Relaxed point defects in BiGaSe3 (Ama2)

Each is one defect in a periodic cell, named by the atoms that it adds and removes. Nearby atoms may have rearranged, and its site needn't be the most stable one. Unless it was free, the lattice is the bulk crystal's, which may come from another functional.

One Se vacancy (Bi10Ga10Se29, charge -3, atomic moments summing to 0.6 μB), relaxed in HSE06:
49
Lattice="8.0313 0 -6.4723 4.0156 11.1311 3.2361 4.0156 0 12.9445" pbc="T T T"
Bi 10.762 7.41 -3.301
Ga 7.045 2.584 -2.868
Se 5.05 1.477 -1.885
Se 9.047 1.486 -1.855
Se 7.053 4.768 -1.893
Bi 5.079 3.713 -0.089
Bi 8.986 3.648 -0.009
Ga 8.895 8.289 0.216
Se 5.064 6.348 1.147
Se 6.998 2.042 1.331
Se 3.032 2.106 1.332
Se 10.951 9.447 1.274
Se 6.946 9.533 1.403
Se 8.958 6.212 1.541
Bi 6.848 7.455 3.202
Bi 11.025 7.468 3.21
Ga 7.042 2.544 3.637
Ga 11.054 2.538 3.636
Ga 3.007 2.58 3.632
Se 8.937 8.935 4.504
Se 4.845 9.004 4.535
Se 13.049 9.031 4.474
Se 5.018 1.503 4.646
Se 11.053 4.738 4.632
Se 9.052 1.524 4.657
Se 3.015 4.736 4.695
Se 6.987 4.722 4.662
Bi 4.998 3.596 6.523
Bi 9.041 3.754 6.511
Ga 4.982 8.412 6.807
Ga 9.144 8.408 6.83
Ga 12.893 8.48 6.791
Se 11.008 9.72 7.603
Se 2.975 2.017 7.806
Se 7.07 2.02 7.771
Se 11.066 2.103 7.771
Se 12.871 6.288 7.792
Se 7.034 9.497 7.753
Se 5.049 6.294 7.913
Se 9.148 6.309 7.945
Se 14.924 9.509 7.854
Bi 7.21 7.591 9.742
Ga 7.03 2.508 10.079
Bi 12.075 8.359 10.611
Se 7.051 4.719 11.039
Se 8.913 9.342 11.017
Se 5.038 1.47 11.081
Bi 5.081 3.735 12.938
Ga 8.93 8.582 13.229

One interstitial H atom (Bi10Ga10HSe30, charge +1), loosely relaxed in r2SCAN+rVV10:
51
Lattice="8.0313 0 -6.4723 4.0156 11.1311 3.2361 4.0156 0 12.9445" pbc="T T T"
Bi 11.067 7.645 -3.07
Ga 7.034 2.597 -2.896
Se 5.046 1.511 -1.873
Se 9.056 1.531 -1.889
Se 7.039 4.785 -1.868
Se 9.047 9.327 -1.863
Bi 5.043 3.597 -0.008
Bi 9.04 3.596 -0.007
Ga 9.033 8.632 0.41
Se 3.063 1.92 1.309
Se 7.038 1.963 1.295
Se 9.044 6.41 1.344
Se 4.899 6.384 1.42
Se 7.004 9.619 1.428
Se 11.07 9.629 1.424
Bi 7.052 7.416 3.216
Bi 11.043 7.487 3.264
Ga 3.024 2.61 3.577
Ga 7.026 2.592 3.575
Ga 11.036 2.572 3.56
Se 9.017 9.089 4.538
Se 13.084 9.161 4.489
Se 5.027 1.511 4.589
Se 9.039 1.51 4.585
Se 11.058 4.726 4.628
Se 3.031 4.781 4.631
Se 7.04 4.752 4.648
Se 5.039 9.124 4.56
Bi 5.016 3.549 6.494
Bi 9.045 3.563 6.48
Ga 9.042 8.509 6.826
Ga 13.041 8.642 6.785
Ga 5.017 8.54 6.869
H 11.528 6.248 7.565
Se 13.015 6.352 7.657
Se 2.999 1.928 7.758
Se 7.035 1.92 7.765
Se 11.029 1.894 7.783
Se 7.054 9.584 7.847
Se 11.046 9.643 7.839
Se 5.045 6.359 7.872
Se 9.174 6.359 7.896
Se 15.035 9.625 7.869
Bi 7.019 7.451 9.71
Bi 11.021 7.736 9.911
Ga 7.046 2.562 10.039
Se 5.03 1.455 11.016
Se 7.006 4.726 11.097
Se 8.997 9.201 11.055
Bi 5.039 3.43 12.934
Ga 9.027 8.551 13.349

One interstitial H atom (Bi10Ga10HSe30, charge -1), relaxed in r2SCAN+rVV10:
51
Lattice="8.0313 0 -6.4723 4.0156 11.1311 3.2361 4.0156 0 12.9445" pbc="T T T"
H 9.102 3.955 -3.988
Bi 10.997 7.454 -3.245
Ga 6.995 2.53 -2.823
Se 9.042 1.561 -1.85
Se 9.021 9.081 -1.91
Se 5.025 1.479 -1.774
Se 7.015 4.737 -1.811
Bi 5.05 3.595 0.076
Bi 9.09 3.613 0.063
Ga 9.027 8.503 0.38
Se 7.124 2.007 1.345
Se 3.158 1.886 1.428
Se 9.023 6.347 1.445
Se 5.022 6.354 1.405
Se 7.029 9.577 1.394
Se 11.031 9.589 1.396
Ga 2.249 3.164 3.237
Bi 7.014 7.487 3.302
Bi 11.056 7.479 3.283
Ga 11.135 2.585 3.601
Ga 7.099 2.557 3.661
Se 13.045 9.18 4.517
Se 5.18 1.509 4.589
Se 9.161 1.519 4.628
Se 4.974 9.08 4.569
Se 9.019 9.142 4.555
Se 11.164 4.735 4.68
Se 3.141 4.83 4.715
Se 7.152 4.76 4.69
Bi 5.115 3.434 6.447
Bi 9.133 3.585 6.506
Ga 9.028 8.576 6.846
Ga 13.052 8.6 6.811
Ga 5.01 8.517 6.866
Se 13.043 6.408 7.738
Se 11.049 1.835 7.845
Se 3.046 1.936 7.789
Se 7.145 1.935 7.837
Se 9.005 6.383 7.847
Se 5.002 6.354 7.897
Se 7.021 9.614 7.877
Se 11.048 9.626 7.868
Bi 7.009 7.491 9.74
Bi 11.053 7.456 9.677
Ga 7.08 2.578 10.11
Se 9.06 9.093 11.014
Se 5.085 1.449 11.053
Se 7.05 4.736 11.171
Bi 5.108 3.391 13.087
Ga 9.029 8.525 13.306
Se 7.05 9.628 14.306
